Computed properties of Cs2Ag2HfS4 (C222)

This crystal was built from Cs2Ag2HfSe4 (C222; itself a constructed crystal) by replacing Se by S.

How was it computed?
We optimised the atoms and lattice with plane-wave HSE06 in our DFT code, keeping the symmetry. We then ran the hybrid DD-RSH-CAM+SOC (our DFT code) on the result. For comparison we relaxed it with r2SCAN (our DFT code) and the machine-learned potential MACE-MPA-0.

Computing times, on virtual CPUs of a shared AMD EPYC server
Method | k-points | One run
HSE06 (our DFT code) | 3×3×3 | 1.7 min on 1 CPU
r2SCAN (our DFT code) | 5×5×4 | 93 s on 1 CPU
rSCAN (VASP) | 5×5×4 | not given
DD-RSH-CAM+SOC (our DFT code) | 3×3×3 | 8 min on 4 CPUs
MACE-MPA-0 | n/a | under 1 s on 1 CPU
One run is the wall time to compute the 9-atom cell from scratch, at fixed geometry with those k-points, plus any analysis of its bands, orbitals and charges, which differs between methods. One run of DD-RSH-CAM+SOC (our DFT code) leaves out the run for its permittivity. Semilocal runs correct the energies, forces and stresses of HSE06 (our DFT code) for a coarse k-mesh, and a single run's time leaves them out.

The formation energy's elemental references include the S8 molecule. DD-RSH-CAM is a range-separated dielectric-dependent hybrid on PBE, with full exact exchange at short range and a share 1/ε∞ at long range. Its range is here the published mean, and isn't fitted. By the cell's electronic permittivity in r2SCAN, 1/ε∞ is 24.0%. The HSE06 k-mesh is coarse, which can put its gap about 0.05 eV off.

Where are the atoms?
The crystal is orthorhombic (C222). Its primitive cell in extended XYZ format, in Å:
9
Lattice="3.1067 -7.0554 0 3.1067 7.0554 0 0 0 6.1879" pbc="T T T"
S 4.485 -1.408 4.818
S 1.729 1.408 4.818
S 4.485 1.408 1.37
S 1.729 -1.408 1.37
Ag 0 0 0
Ag 3.107 0 3.094
Cs 1.553 3.528 1.657
Cs 1.553 -3.528 4.531
Hf 3.107 0 0

What does the calculation predict?
Band gap (eV): HSE06 gives 2.99, r2SCAN gives 2.53, DD-RSH-CAM+SOC gives 3.92
Formation energy (eV/atom): HSE06 gives −1.188, r2SCAN gives −1.256, MACE-MPA-0 gives −1.071
Volume per atom (Å³): HSE06 gives 30.14, r2SCAN gives 29.47, MACE-MPA-0 gives 30.55
Bulk modulus (GPa): MACE-MPA-0 gives 24
Harmonic-mean electron mass (m_e): r2SCAN gives 0.378
Harmonic-mean hole mass (m_e): r2SCAN gives 0.92
Shear modulus (GPa): MACE-MPA-0 gives 14
Debye temperature from elasticity (K): MACE-MPA-0 gives 181

In HSE06 the gap is indirect.

What is known of its stability?
At 0 K, HSE06 finds no imaginary vibration at the zone centre.